Relaxed structures from a DFT study of an O vacancy in amorphous InGaZnO4 of low density (4.75 g/cm³)

They can include metastable forms and reference structures, such as a clean host or a free molecule. Learned potentials proposed many of the starting structures, and made any amorphous part.

A periodic cell (Ga24In24O95Zn24, charge +2), relaxed in r2SCAN:
167
Lattice="13.7357 0 0 0 13.7357 0 0 0 13.7357" pbc="T T T"
Ga 2.889 5.943 0.022
Ga 9.777 1.908 0.127
Ga 9.218 5.113 0.148
O 7.947 1.409 0.23
Ga 13.223 11.489 0.174
O 13.126 3.167 0.28
Zn 2.916 9.23 0.313
O 9.296 9.71 0.27
O 9.001 12.626 0.344
O 2.154 7.526 0.431
Ga 6.204 5.953 0.5
O 6.549 7.736 0.463
O 10.115 3.606 0.871
O 12.019 12.738 0.921
In 4.556 1.685 0.964
Zn 8.384 8.155 0.958
O 6.248 11.352 1.016
O 1.073 11.312 1.072
In 1.375 2.938 1.157
O 1.835 5.013 1.231
O 9.322 6.517 1.293
Ga 11.901 3.975 1.385
Zn 5.879 9.31 1.417
In 0.345 6.768 1.49
O 4.09 13.412 1.484
O 0.724 0.806 1.562
In 8.377 11.092 1.581
Zn 2.107 13.033 1.564
O 11.973 5.749 1.78
O 10.004 1.151 1.999
O 4.058 9.306 1.951
Zn 7.956 0.956 2.238
O 6.295 5.384 2.258
Ga 10.859 13.301 2.33
O 0.031 8.604 2.353
O 7.654 9.369 2.518
O 5.265 2.493 2.707
Ga 10.437 6.232 2.749
Zn 5.501 12.257 2.69
O 8.127 2.797 2.904
O 9.787 11.906 2.902
O 11.875 3.075 2.999
Ga 6.579 3.748 3.038
In 0.763 10.462 3.044
O 6.681 13.673 3.136
O 1.689 3.083 3.188
Zn 2.442 4.944 3.204
Ga 9.947 2.92 3.374
O 0.597 5.768 3.392
Zn 0.202 0.189 3.493
O 1.539 12.527 3.473
O 10.453 7.821 3.626
Zn 12.324 8.491 3.592
O 12.048 13.265 3.729
O 9.769 4.834 3.822
Ga 3.948 9.532 3.774
In 5.74 6.531 3.948
O 4.586 11.276 4.019
In 13.637 3.369 4.142
Zn 8.587 8.677 4.067
O 12.724 10.333 4.105
Zn 5.513 1.055 4.174
O 3.912 5.518 4.184
O 2.229 9.909 4.442
O 7.701 7.002 4.482
In 10.974 11.234 4.46
O 4.651 8.138 4.721
O 6.705 4.551 4.786
O 10.111 1.849 4.872
O 3.834 0.415 5.009
O 13.608 1.419 5.036
In 2.996 12.231 4.996
Ga 8.5 5.417 5.103
Ga 0.182 6.38 5.062
Zn 11.691 0.78 5.154
O 12.527 7.504 5.318
O 9.696 9.697 5.415
Zn 3.398 6.774 5.566
O 13.678 4.642 5.71
O 1.549 7.318 5.834
O 5.684 1.965 5.947
In 10.678 7.9 6.036
Ga 6.571 3.497 6.346
Zn 1.695 9.571 6.312
O 10.918 12.041 6.294
Ga 3.848 1.482 6.492
O 9.487 6.278 6.468
O 8.439 3.817 6.552
In 9.788 2.251 6.85
O 2.405 11.39 6.765
Zn 0.372 0.937 6.86
O 11.456 0.886 7.157
Zn 10.123 10.578 7.31
O 2.337 0.591 7.407
Zn 13.179 4.036 7.396
O 3.433 6.263 7.444
O 3.523 2.85 7.631
O 11.19 3.697 7.685
Ga 11.75 12.845 7.719
O 13.563 12.973 7.745
O 6.087 4.285 7.911
In 1.486 6.86 7.936
O 10.606 8.841 7.948
O 1.069 8.922 7.969
In 9.66 5.109 8.122
O 0.04 2.356 8.279
O 13.547 5.638 8.436
In 1.767 12.487 8.404
In 4.066 4.687 8.521
O 10.549 11.871 8.796
O 9.585 1.776 8.911
In 11.762 2.004 9.072
In 2.091 2.158 9.053
Ga 6.742 3.918 9.614
O 2.247 4.236 9.578
O 10.908 6.152 9.56
O 8.479 4.513 9.72
In 11.197 8.238 9.778
Ga 12.472 5.225 9.855
O 1.95 7.155 10.014
In 1.263 9.161 10.001
O 1.851 11.175 9.993
O 11.822 0.154 10.122
O 1.612 0.309 10.13
O 6.809 2.117 10.233
Ga 8.597 1.648 10.409
O 5.205 4.566 10.382
Ga 10.363 12.716 10.373
O 11.779 3.541 10.53
O 13.029 8.629 10.618
Ga 1.578 5.529 10.725
Zn 13.578 0.011 10.804
O 3.557 2.001 10.897
O 8.825 13.62 10.974
Zn 9.905 4.216 11.057
Zn 5.338 1.239 11.228
O 13.584 5.23 11.316
O 10.497 8.365 11.734
O 10.538 11.554 11.793
Ga 2.291 1.127 11.98
O 9.044 2.651 11.959
Zn 13.221 3.453 12.014
In 4.135 3.842 12.022
In 1.936 11.555 12.03
O 0.451 1.693 12.064
O 5.806 13.318 12.138
O 2.438 5.003 12.236
O 1.269 9.557 12.192
O 10.337 5.372 12.488
Ga 13.398 8.767 12.463
O 13.724 12.645 12.506
Ga 10.506 9.922 12.687
Zn 11.366 6.864 12.754
O 2.822 13.29 12.764
In 7.711 13.382 12.758
O 5.476 2.426 12.937
Zn 7.293 2.997 12.919
O 11.149 1.019 13.033
O 3.61 10.609 12.956
Zn 10.686 12.863 13.172
O 12.292 10.03 13.342
O 7.48 4.834 13.434
O 13.061 7.255 13.392
In 4.671 12.219 13.51
O 2.854 2.285 13.599
O 4.615 5.338 13.59
In 13.112 0.801 13.71

A periodic cell (Ga24In24O95Zn24, charge +2), relaxed in HSE06:
167
Lattice="13.7357 0 0 0 13.7357 0 0 0 13.7357" pbc="T T T"
Ga 2.888 5.929 0.019
Ga 9.219 5.104 0.145
O 7.961 1.39 0.228
Ga 9.787 1.886 0.163
O 9.297 9.704 0.226
Ga 13.239 11.482 0.177
O 13.129 3.166 0.302
Zn 2.955 9.216 0.333
O 9.002 12.604 0.315
O 2.162 7.52 0.415
O 6.554 7.725 0.442
Ga 6.203 5.948 0.509
O 10.127 3.601 0.848
Zn 8.391 8.147 0.923
O 12.025 12.727 0.916
In 4.545 1.685 0.963
O 6.253 11.35 1.016
O 1.06 11.319 1.115
In 1.367 2.947 1.17
O 1.834 5.011 1.225
O 9.323 6.508 1.287
Ga 11.896 3.977 1.392
Zn 5.897 9.301 1.413
In 0.352 6.812 1.475
In 8.39 11.071 1.545
O 4.088 13.411 1.459
O 0.715 0.802 1.583
Zn 2.105 13.028 1.606
O 11.968 5.745 1.791
O 9.999 1.122 2.003
O 4.083 9.273 1.971
Zn 7.956 0.957 2.255
O 6.269 5.389 2.273
O 13.734 8.643 2.319
Ga 10.854 13.273 2.316
O 7.676 9.362 2.492
O 5.289 2.478 2.69
Ga 10.432 6.232 2.746
Zn 5.518 12.248 2.689
O 8.136 2.81 2.889
O 9.792 11.871 2.878
O 11.844 3.085 3.008
Ga 6.581 3.751 3.033
In 0.75 10.459 3.069
O 1.632 3.114 3.194
Zn 2.41 4.974 3.215
O 6.688 13.667 3.161
Ga 9.934 2.945 3.409
O 0.626 5.871 3.37
Zn 0.177 0.154 3.505
O 1.541 12.517 3.509
O 10.436 7.816 3.623
Zn 12.309 8.502 3.581
O 12.02 13.256 3.726
O 9.754 4.85 3.834
Ga 3.945 9.521 3.785
In 5.719 6.509 3.976
O 4.574 11.27 4.014
Zn 8.566 8.661 4.065
O 12.702 10.345 4.1
Zn 5.521 1.053 4.193
In 13.597 3.315 4.156
O 3.901 5.508 4.207
O 2.221 9.89 4.446
O 7.668 6.995 4.516
In 10.95 11.222 4.458
O 4.646 8.127 4.73
O 6.709 4.532 4.786
O 10.094 1.865 4.894
O 3.843 0.411 5.033
O 13.58 1.393 5.043
Ga 0.163 6.388 5.05
In 3.015 12.237 5.003
Ga 8.493 5.425 5.122
Zn 11.653 0.758 5.155
O 12.512 7.518 5.307
O 9.685 9.69 5.416
Zn 3.392 6.762 5.594
O 13.595 4.646 5.654
O 1.532 7.264 5.872
O 5.693 1.958 5.971
In 10.675 7.907 6.035
Zn 1.719 9.602 6.334
O 10.908 12.04 6.281
Ga 6.577 3.492 6.35
Ga 3.858 1.479 6.512
O 9.494 6.287 6.478
O 8.44 3.826 6.555
O 2.424 11.42 6.77
Zn 0.364 0.933 6.872
In 9.789 2.268 6.864
O 11.447 0.883 7.162
Zn 10.095 10.585 7.309
O 2.337 0.601 7.417
Zn 13.173 4.049 7.371
O 3.449 6.271 7.482
O 3.525 2.847 7.643
O 11.183 3.703 7.692
Ga 11.749 12.84 7.701
O 13.561 12.957 7.739
O 6.086 4.278 7.91
O 10.617 8.849 7.94
In 1.501 6.861 7.955
O 1.112 8.922 7.979
In 9.676 5.127 8.129
O 0.033 2.367 8.267
O 13.572 5.621 8.436
In 1.767 12.504 8.405
In 4.075 4.681 8.523
O 10.544 11.887 8.781
O 9.587 1.784 8.907
In 2.084 2.17 9.049
In 11.764 2.005 9.065
O 10.944 6.164 9.54
Ga 6.754 3.925 9.604
O 2.261 4.234 9.575
O 8.49 4.523 9.704
Ga 12.489 5.212 9.85
In 11.215 8.241 9.756
O 1.928 7.159 10.027
In 1.272 9.174 9.999
O 1.863 11.188 9.982
O 11.826 0.167 10.124
O 1.601 0.343 10.118
O 6.807 2.122 10.218
Ga 8.589 1.648 10.395
O 5.22 4.573 10.375
Ga 10.368 12.729 10.356
O 11.783 3.538 10.52
O 13.033 8.655 10.595
Ga 1.59 5.521 10.724
Zn 13.58 0.015 10.827
O 3.558 2.018 10.917
O 8.822 13.62 10.953
Zn 9.905 4.2 11.063
Zn 5.336 1.234 11.227
O 13.6 5.206 11.306
O 10.514 8.383 11.699
O 10.546 11.568 11.772
O 9.031 2.639 11.943
Ga 2.295 1.134 11.984
Zn 13.218 3.442 12.026
In 4.164 3.855 12.011
In 1.962 11.553 12.014
O 0.453 1.683 12.092
O 5.831 13.313 12.143
O 2.467 4.999 12.223
O 1.259 9.579 12.167
Ga 13.394 8.78 12.439
O 10.308 5.394 12.475
O 0.017 12.644 12.523
Zn 11.352 6.879 12.739
Ga 10.512 9.935 12.654
O 2.864 13.284 12.698
In 7.733 13.385 12.738
O 5.468 2.425 12.945
Zn 7.298 2.98 12.934
O 3.611 10.617 12.975
O 11.165 1.019 13.059
Zn 10.7 12.861 13.167
O 12.295 10.047 13.313
O 13.055 7.273 13.375
O 7.478 4.814 13.468
In 4.684 12.223 13.499
O 2.836 2.261 13.637
O 4.619 5.341 13.588
In 13.125 0.791 13.727

A periodic cell (Ga24In24O95Zn24, charge +2), relaxed in r2SCAN:
167
Lattice="13.7357 0 0 0 13.7357 0 0 0 13.7357" pbc="T T T"
Ga 9.728 1.853 0.118
O 12.91 3.154 0.091
Ga 9.378 5.091 0.079
Zn 4.837 8.761 0.114
O 9.229 9.61 0.105
Ga 13.145 11.583 0.13
O 7.888 1.324 0.244
O 6.424 7.638 0.159
Ga 6.288 5.827 0.352
O 9.296 12.521 0.422
O 1.14 11.464 0.813
In 1.244 2.859 0.88
O 10.079 3.535 0.872
Zn 8.166 8.128 0.881
O 6.551 11.99 0.869
O 12.02 12.788 0.942
O 9.236 6.507 1.235
O 3.921 13.5 1.294
In 4.753 1.752 1.377
O 3.168 3.135 1.376
Ga 11.872 3.775 1.501
In 8.403 10.954 1.522
Zn 2.012 13.187 1.521
O 0.582 0.883 1.647
O 2.279 5.938 1.576
O 0.955 8.752 1.599
Zn 2.711 7.941 1.715
O 11.794 5.58 1.829
In 0.163 6.15 1.808
O 9.849 1.054 2.024
Zn 7.878 1.041 2.239
O 6.311 5.499 2.205
Ga 10.644 13.143 2.179
O 4.437 8.584 2.304
O 0.295 4.024 2.354
O 7.707 9.275 2.457
Zn 5.447 12.439 2.486
Zn 3.571 4.559 2.648
Ga 10.294 6.195 2.732
O 6.132 0.487 2.779
In 0.871 10.472 2.84
O 8.002 2.861 2.924
O 9.712 11.757 2.985
O 11.592 2.935 3.128
O 5.093 2.955 3.124
Ga 6.602 3.996 3.242
Zn 13.72 0.103 3.378
O 1.446 12.514 3.386
Ga 9.744 2.955 3.54
In 5.676 7.121 3.521
O 12.679 10.134 3.49
O 13.685 6.949 3.641
O 11.889 13.161 3.673
O 10.482 7.658 3.797
O 4.551 11.383 3.767
O 9.601 4.867 3.872
Zn 12.354 8.311 3.899
Ga 4.095 9.579 3.872
O 4.1 5.757 3.979
Zn 8.688 8.759 3.985
In 13.351 3.361 4.181
Zn 5.309 1.344 4.33
O 2.279 9.89 4.276
O 7.608 7.161 4.356
In 11.132 11.155 4.404
O 13.519 1.416 4.92
In 2.963 12.277 4.862
Zn 11.5 0.751 4.976
O 9.897 1.778 4.973
O 6.855 4.509 5.033
O 4.696 8.307 5.029
O 3.693 0.481 5.123
Ga 8.346 5.647 5.058
Ga 0.083 6.565 5.439
O 9.735 9.707 5.363
O 13.591 4.72 5.639
Zn 3.56 6.694 5.568
O 1.676 7.364 5.946
O 12.488 7.76 5.911
O 5.713 1.842 6.175
In 10.481 7.844 6.185
Zn 1.904 9.441 6.255
O 11.482 11.572 6.358
Ga 6.672 3.373 6.522
O 9.32 6.166 6.526
O 2.469 11.312 6.596
Zn 13.684 0.911 6.803
Ga 3.947 1.3 6.781
O 11.542 0.674 7.032
In 9.824 1.98 7.034
O 8.44 3.454 7.011
Zn 10.026 10.559 7.211
Zn 13.143 4.06 7.431
O 3.616 6.121 7.45
O 3.277 2.839 7.537
O 11.244 3.498 7.718
O 13.72 12.928 7.69
Ga 11.843 12.686 7.788
O 2.974 0.288 8.024
O 6.046 4.128 8.045
O 9.984 8.82 8.013
In 9.679 4.895 8.129
In 1.849 6.948 8.072
O 1.639 9.035 8.148
O 0.044 2.313 8.173
O 0.086 5.712 8.175
In 1.875 12.257 8.321
In 4.053 4.505 8.594
O 10.294 11.863 8.628
O 9.733 1.439 9.08
In 2.023 2.06 9.057
In 11.895 1.839 9.221
O 10.922 6.157 9.329
Ga 12.768 6.235 9.545
Ga 6.788 3.816 9.717
O 2.293 4.099 9.818
O 8.483 4.52 9.817
O 12.824 8.094 9.787
In 10.738 8.245 9.755
O 11.948 13.454 9.82
In 0.907 9.084 10.073
O 1.27 11.292 10.137
O 1.201 0.51 10.233
O 1.824 7.052 10.195
O 6.909 2.021 10.335
Ga 10.327 12.527 10.303
O 5.188 4.38 10.47
Zn 13.655 12.779 10.528
Ga 8.686 1.463 10.567
O 11.599 3.175 10.691
Ga 1.483 5.388 10.886
O 3.587 1.798 11.018
Zn 9.914 4.095 11.048
O 13.352 5.442 11.152
O 8.963 13.45 11.202
Zn 5.408 1.146 11.271
Ga 2.237 0.707 11.732
O 10.785 11.348 11.712
O 10.79 8.247 11.798
O 9.012 2.586 12.046
In 4.041 3.671 12.043
O 5.979 13.214 11.981
Zn 12.496 3.948 12.125
O 0.915 9.43 12.163
O 2.933 12.895 12.391
O 2.231 4.789 12.495
O 10.668 5.232 12.489
Zn 11.848 6.746 12.502
In 2.144 11.011 12.469
O 13.498 12.742 12.47
Ga 10.678 9.793 12.785
O 1.198 1.703 12.855
Zn 7.209 2.909 12.946
O 11.114 0.991 12.996
Zn 10.78 12.832 12.966
In 7.722 13.175 13.024
O 5.354 2.303 13.128
O 4.03 10.438 13.227
O 7.619 4.764 13.341
In 4.752 12.333 13.383
O 4.694 5.157 13.479
O 3.173 7.804 13.492
In 13.103 0.838 13.556
Ga 3.07 6.024 13.602
O 13.346 6.989 13.646
Ga 0.147 8.72 13.672
O 12.37 9.92 13.707

A periodic cell (Ga24In24O95Zn24, charge +2), relaxed in HSE06:
167
Lattice="13.7357 0 0 0 13.7357 0 0 0 13.7357" pbc="T T T"
Ga 9.729 1.828 0.137
O 12.943 3.159 0.097
Ga 9.378 5.075 0.079
O 9.244 9.617 0.071
Ga 13.15 11.6 0.095
O 7.899 1.302 0.248
O 6.486 7.6 0.152
Zn 4.929 8.727 0.208
Ga 6.301 5.804 0.376
O 9.329 12.504 0.374
O 1.133 11.507 0.82
In 1.247 2.817 0.931
O 10.086 3.521 0.856
Zn 8.213 8.127 0.866
O 6.592 12.026 0.866
O 12.04 12.781 0.955
O 9.266 6.493 1.227
O 3.919 13.531 1.267
In 4.755 1.763 1.396
O 3.159 3.124 1.414
Ga 11.861 3.759 1.483
O 2.268 5.964 1.538
O 0.997 8.842 1.528
In 8.436 10.958 1.487
Zn 2.011 13.229 1.552
O 0.556 0.885 1.692
Zn 2.707 7.948 1.707
O 11.806 5.554 1.846
In 0.161 6.123 1.798
O 9.85 1.028 2.017
O 6.302 5.492 2.229
Ga 10.661 13.132 2.167
Zn 7.881 1.043 2.25
O 4.453 8.531 2.337
O 0.328 4.024 2.376
O 7.746 9.294 2.423
Zn 5.49 12.426 2.487
Zn 3.551 4.56 2.659
Ga 10.303 6.19 2.731
O 6.133 0.483 2.801
O 8.014 2.875 2.908
In 0.862 10.476 2.855
O 9.726 11.746 2.96
O 5.108 2.94 3.135
O 11.576 2.955 3.122
Ga 6.606 3.987 3.255
Zn 13.711 0.091 3.417
O 1.454 12.506 3.395
O 12.678 10.141 3.493
Ga 9.736 2.991 3.56
O 13.709 6.984 3.602
In 5.654 7.083 3.567
O 11.874 13.16 3.683
O 10.472 7.657 3.78
O 4.56 11.365 3.754
O 9.59 4.888 3.882
Zn 12.337 8.31 3.881
Ga 4.104 9.56 3.877
O 4.087 5.731 4.006
Zn 8.667 8.758 3.978
In 13.328 3.376 4.172
O 2.285 9.852 4.232
Zn 5.313 1.338 4.358
O 7.582 7.165 4.374
In 11.122 11.153 4.395
In 2.991 12.274 4.839
O 13.493 1.448 4.904
Zn 11.458 0.76 4.963
O 9.874 1.817 4.981
O 6.869 4.497 5.043
O 4.685 8.294 5.049
O 3.7 0.464 5.144
Ga 8.339 5.662 5.074
Ga 0.081 6.572 5.401
O 9.726 9.699 5.352
O 13.556 4.736 5.619
Zn 3.553 6.67 5.6
O 1.668 7.337 5.946
O 12.47 7.745 5.875
O 5.7 1.842 6.206
In 10.479 7.859 6.183
Zn 1.928 9.415 6.235
O 11.437 11.583 6.337
Ga 6.662 3.376 6.544
O 9.326 6.181 6.531
O 2.471 11.298 6.536
Zn 13.645 0.962 6.785
Ga 3.932 1.274 6.808
O 11.502 0.7 7.005
In 9.817 2.016 7.039
O 8.424 3.47 7.042
Zn 9.981 10.577 7.199
Zn 13.125 4.087 7.432
O 3.594 6.089 7.478
O 3.27 2.801 7.582
O 13.683 12.957 7.587
O 11.225 3.525 7.727
Ga 11.814 12.713 7.749
O 2.928 0.261 8.022
O 10 8.834 8.004
O 6.026 4.142 8.055
In 9.675 4.921 8.142
In 1.845 6.946 8.079
O 1.676 9.014 8.13
O 0.017 2.328 8.181
O 0.089 5.72 8.188
In 1.802 12.236 8.218
In 4.034 4.477 8.611
O 10.248 11.906 8.586
O 9.727 1.467 9.073
In 1.987 2.038 9.075
In 11.88 1.848 9.224
O 10.944 6.178 9.319
Ga 12.79 6.261 9.561
Ga 6.785 3.831 9.715
In 10.756 8.249 9.732
O 2.279 4.075 9.819
O 8.48 4.538 9.82
O 12.834 8.12 9.789
O 11.932 13.464 9.769
O 1.085 11.289 9.925
In 0.9 9.145 10.032
O 1.799 7.065 10.19
O 1.171 0.548 10.288
O 6.908 2.027 10.305
Ga 10.314 12.539 10.263
O 5.176 4.35 10.481
Zn 13.645 12.767 10.513
Ga 8.675 1.465 10.551
O 11.595 3.16 10.704
Ga 1.496 5.392 10.869
O 3.587 1.756 11.086
Zn 9.906 4.074 11.057
Zn 5.421 1.145 11.238
O 13.368 5.442 11.153
O 8.962 13.459 11.177
O 10.769 11.36 11.665
Ga 2.25 0.623 11.761
O 10.785 8.266 11.766
O 8.997 2.567 12.04
O 6.011 13.225 11.975
In 4.052 3.653 12.067
Zn 12.503 3.956 12.118
O 0.957 9.463 12.158
O 2.931 12.753 12.351
O 13.383 12.78 12.448
O 2.28 4.822 12.464
O 10.664 5.227 12.493
Zn 11.802 6.765 12.519
Ga 10.67 9.819 12.736
In 2.279 10.84 12.778
Zn 10.828 12.845 12.934
O 11.13 1.007 13.023
O 1.262 1.603 12.953
Zn 7.217 2.89 12.967
In 7.758 13.174 13.006
O 5.36 2.307 13.163
O 7.624 4.742 13.367
O 4.168 10.457 13.435
In 4.788 12.393 13.378
O 4.704 5.153 13.498
O 3.241 7.832 13.497
In 13.11 0.841 13.573
Ga 3.098 6.052 13.58
Ga 0.117 8.73 13.642
O 13.304 7.013 13.671
O 12.372 9.943 13.652

A periodic cell (Ga24In24O95Zn24, charge +2), relaxed in r2SCAN:
167
Lattice="13.7357 0 0 0 13.7357 0 0 0 13.7357" pbc="T T T"
Ga 9.411 5.135 0.047
Ga 9.739 1.903 0.089
O 12.973 3.212 0.058
O 9.269 9.646 0.084
Ga 13.172 11.648 0.1
O 7.906 1.373 0.219
O 6.516 7.651 0.163
Ga 6.32 5.848 0.337
Zn 4.966 8.767 0.261
O 9.333 12.58 0.371
O 10.112 3.578 0.84
O 1.154 11.554 0.842
In 1.293 2.894 0.858
Zn 8.243 8.161 0.892
O 6.606 12.084 0.852
O 12.063 12.851 0.954
O 9.282 6.523 1.232
O 3.224 3.218 1.288
O 3.93 13.576 1.256
In 4.784 1.805 1.355
Ga 11.9 3.794 1.465
O 1.02 8.883 1.539
In 8.45 11.018 1.479
Zn 2.034 13.28 1.549
O 2.323 6.02 1.552
O 0.608 0.955 1.674
Zn 2.728 7.997 1.743
O 11.845 5.587 1.835
In 0.201 6.145 1.794
O 9.863 1.121 2.015
Zn 7.891 1.063 2.206
O 6.298 5.507 2.183
Ga 10.704 13.236 2.198
O 4.487 8.567 2.34
O 0.384 4.049 2.365
O 7.758 9.344 2.429
Zn 5.493 12.459 2.467
Zn 3.608 4.613 2.605
Ga 10.33 6.181 2.729
O 6.152 0.516 2.764
O 8.025 2.868 2.936
In 0.884 10.527 2.862
O 9.737 11.838 2.935
O 11.648 2.936 3.075
O 5.11 2.994 3.092
Ga 6.634 4.015 3.221
Zn 0.017 0.17 3.411
O 1.474 12.558 3.392
Ga 9.798 2.905 3.504
O 12.709 10.179 3.546
O 0.027 7.045 3.588
In 5.699 7.103 3.561
O 4.588 11.408 3.748
O 11.937 13.221 3.671
O 10.517 7.663 3.767
O 9.641 4.848 3.86
Zn 12.366 8.339 3.874
Zn 8.733 8.768 3.937
Ga 4.146 9.599 3.885
O 4.103 5.767 3.991
In 13.381 3.339 4.166
O 2.319 9.892 4.242
Zn 5.37 1.396 4.307
O 7.658 7.168 4.301
In 11.119 11.206 4.359
In 3.007 12.325 4.838
O 9.976 1.76 4.948
O 3.712 0.546 5.014
O 13.594 1.432 4.969
O 6.838 4.58 5.001
Ga 8.385 5.648 5.032
Zn 11.56 0.649 5.145
O 4.719 8.322 5.055
O 9.785 9.721 5.312
Ga 0.117 6.591 5.376
O 13.612 4.753 5.587
Zn 3.57 6.7 5.579
O 1.7 7.372 5.928
O 12.518 7.773 5.878
O 5.615 1.967 6.141
In 10.514 7.881 6.168
Zn 1.987 9.434 6.216
O 11.03 12.012 6.211
Ga 6.628 3.463 6.51
O 9.322 6.231 6.5
Ga 3.78 1.417 6.647
O 2.575 11.312 6.555
Zn 0.329 0.899 6.823
O 8.416 3.55 6.942
In 9.804 2.08 6.98
O 11.524 0.824 7.134
Zn 9.95 10.66 7.142
Zn 13.13 4.102 7.378
O 2.345 0.446 7.513
O 3.598 6.128 7.462
O 13.578 12.84 7.45
O 3.358 2.826 7.715
O 11.224 3.608 7.667
Ga 11.754 12.791 7.76
O 10.021 8.92 7.957
O 6.058 4.229 8.053
In 9.666 4.973 8.114
In 1.837 6.987 8.067
O 1.683 9.07 8.107
O 0.05 2.373 8.158
O 0.108 5.718 8.183
In 1.686 12.209 8.162
In 4.069 4.57 8.66
O 10.377 11.805 8.68
O 9.698 1.558 9.037
In 11.878 1.9 9.132
In 1.952 2.14 9.123
O 10.916 6.258 9.288
Ga 12.757 6.285 9.506
Ga 6.8 3.871 9.715
O 12.855 8.147 9.722
In 10.779 8.357 9.707
O 8.489 4.587 9.808
O 11.952 13.536 9.805
O 2.3 4.153 9.895
O 1.032 11.311 9.909
In 0.908 9.178 10.033
O 1.28 0.46 10.194
O 1.828 7.128 10.196
O 6.921 2.076 10.322
Ga 10.377 12.566 10.311
Ga 8.697 1.51 10.535
O 5.194 4.39 10.501
Zn 13.634 12.79 10.525
O 11.626 3.242 10.624
Ga 1.467 5.479 10.905
O 3.578 1.777 11.048
Zn 9.933 4.13 11.011
O 13.327 5.535 11.152
O 8.988 13.498 11.157
Zn 5.429 1.223 11.259
Ga 2.269 0.596 11.736
O 10.828 11.401 11.72
O 10.863 8.312 11.756
O 6.017 13.275 11.937
O 9.034 2.627 12.019
In 3.998 3.698 12.061
Zn 12.49 3.98 12.092
O 0.936 9.507 12.166
O 2.946 12.734 12.34
Zn 11.904 6.775 12.425
O 2.222 4.888 12.515
O 10.695 5.272 12.456
O 13.443 12.825 12.454
Ga 10.711 9.84 12.765
O 1.277 1.649 12.872
Zn 7.229 2.954 12.908
In 2.318 10.805 12.853
O 11.147 1.062 12.999
Zn 10.846 12.896 12.964
In 7.77 13.229 12.975
O 5.375 2.359 13.107
O 7.651 4.797 13.323
O 4.714 5.243 13.425
In 4.808 12.441 13.364
O 3.244 7.926 13.505
O 4.214 10.493 13.519
In 13.133 0.894 13.569
Ga 3.109 6.137 13.572
O 13.356 7.03 13.654
Ga 0.122 8.76 13.662
O 12.39 9.983 13.715
